Relaxed structures: Pnna BiTaO4(010) on P42/mnm SnO2(101)

1 cell of BiTaO4(010) on 1 of SnO2(101), with [001] along [010]; the film is strained by +1.7% and −4.2% in the plane and +0.8% along its normal. The learned potential PET-MAD placed the film on the substrate, for up to three pairs of terminations. DFT then relaxed up to 6 Å on each side of the interface, with the rest of the substrate held and the rest of the film rigid, and the same atoms of each slab alone.

The strained slab of Pnna BiTaO4(010) alone (8 Bi, 32 O and 8 Ta atoms), relaxed in r2SCAN+rVV10:
48
Lattice="4.7519 0 0 0 5.7317 0 0 0 35.84" pbc="T T F"
Bi 2.542 4.838 6.617
O 1.684 3.022 7.177
O 0.869 0.028 7.31
O 3.449 1.21 8.351
O 3.536 4.271 8.389
Ta 2.361 2.607 8.944
Ta 0.087 5.6 9.084
O 1.07 1.438 9.742
O 1.199 4.223 9.699
O 3.193 2.937 10.746
O 3.94 0.051 10.861
Bi 4.63 1.943 11.991
Bi 2.415 4.808 11.987
O 3.123 0.985 13.156
O 3.925 3.85 13.153
O 1.11 2.557 14.287
O 1.182 5.422 14.287
Ta 2.336 1.297 14.952
Ta 4.71 4.162 14.954
O 3.584 2.532 15.622
O 3.459 5.398 15.624
O 1.546 0.992 16.756
O 0.75 3.861 16.753
Bi 0.041 1.955 17.92
Bi 2.255 4.826 17.913
O 0.746 0.048 19.08
O 1.545 2.916 19.083
O 3.567 1.351 20.212
O 3.483 4.213 20.215
Ta 2.334 2.605 20.879
Ta 4.712 5.47 20.881
O 1.095 1.359 21.549
O 1.203 4.228 21.552
O 3.919 0.046 22.68
O 3.124 2.907 22.684
Bi 4.63 1.943 23.846
Bi 2.415 4.808 23.842
O 3.104 0.982 24.973
O 3.86 3.811 25.069
O 1.145 2.6 26.123
O 1.153 5.411 26.071
Ta 2.221 1.188 26.762
Ta 4.696 4.171 26.853
O 3.497 5.471 27.425
O 3.566 2.458 27.464
O 1.395 1.058 28.517
O 0.633 3.821 28.644
Bi 4.549 2.049 29.278
